Relaxed structures: Mo(110) on Nb2C(0001) (anti-CdI2 structure)

The metal film is strained to fit the substrate, and the learned potential PET-MAD placed it. DFT then relaxed the substrate's upper half and the film's two nearest planes, with the rest of the film rigid.

The substrate's slab alone (10 C and 20 Nb atoms), relaxed in r2SCAN+rVV10:
30
Lattice="0 5.416 0 -7.8173 -2.708 0 0 0 27.6055" pbc="T T F"
Nb -6.254 -1.805 5.5
Nb -4.691 0.903 5.5
Nb -1.563 0.903 5.5
Nb -3.127 3.611 5.5
Nb 0 3.611 5.5
C -6.254 0 6.696
C -3.127 0 6.696
C 0 0 6.696
C -4.69 2.708 6.696
C -1.563 2.708 6.696
Nb -4.69 -0.903 7.938
Nb -6.254 1.805 7.938
Nb -3.127 1.805 7.938
Nb 0 1.805 7.938
Nb -1.563 4.513 7.938
Nb -6.25 -1.804 10.459
Nb -7.813 0.904 10.459
Nb -4.686 0.904 10.459
Nb -1.559 0.904 10.459
Nb -3.123 3.612 10.459
C -7.813 -2.705 11.699
C -6.249 0.003 11.699
C -3.122 0.003 11.699
C -4.686 2.711 11.699
C -1.559 2.711 11.699
Nb -7.813 -0.9 12.896
Nb -4.686 -0.9 12.896
Nb -6.249 1.808 12.896
Nb -3.122 1.808 12.896
Nb -1.559 4.516 12.896

The strained film alone (24 Mo atoms), relaxed in r2SCAN+rVV10:
24
Lattice="0 5.416 0 -7.8173 -2.708 0 0 0 27.6055" pbc="T T F"
Mo -7.21 -2.228 15.193
Mo -4.604 -1.325 15.193
Mo -1.998 -0.422 15.193
Mo -7.21 0.48 15.193
Mo -4.604 1.383 15.193
Mo -1.998 2.286 15.193
Mo -5.91 -0.423 17.317
Mo -3.304 0.479 17.317
Mo -0.698 1.382 17.317
Mo -5.91 2.285 17.317
Mo -3.304 3.187 17.317
Mo -0.698 4.09 17.317
Mo -7.213 -2.229 19.556
Mo -4.607 -1.327 19.556
Mo -2.001 -0.424 19.556
Mo -7.213 0.479 19.556
Mo -4.607 1.381 19.556
Mo -2.001 2.284 19.556
Mo -5.91 -0.424 21.779
Mo -3.304 0.479 21.779
Mo -0.698 1.381 21.779
Mo -5.91 2.284 21.779
Mo -3.304 3.187 21.779
Mo -0.698 4.089 21.779
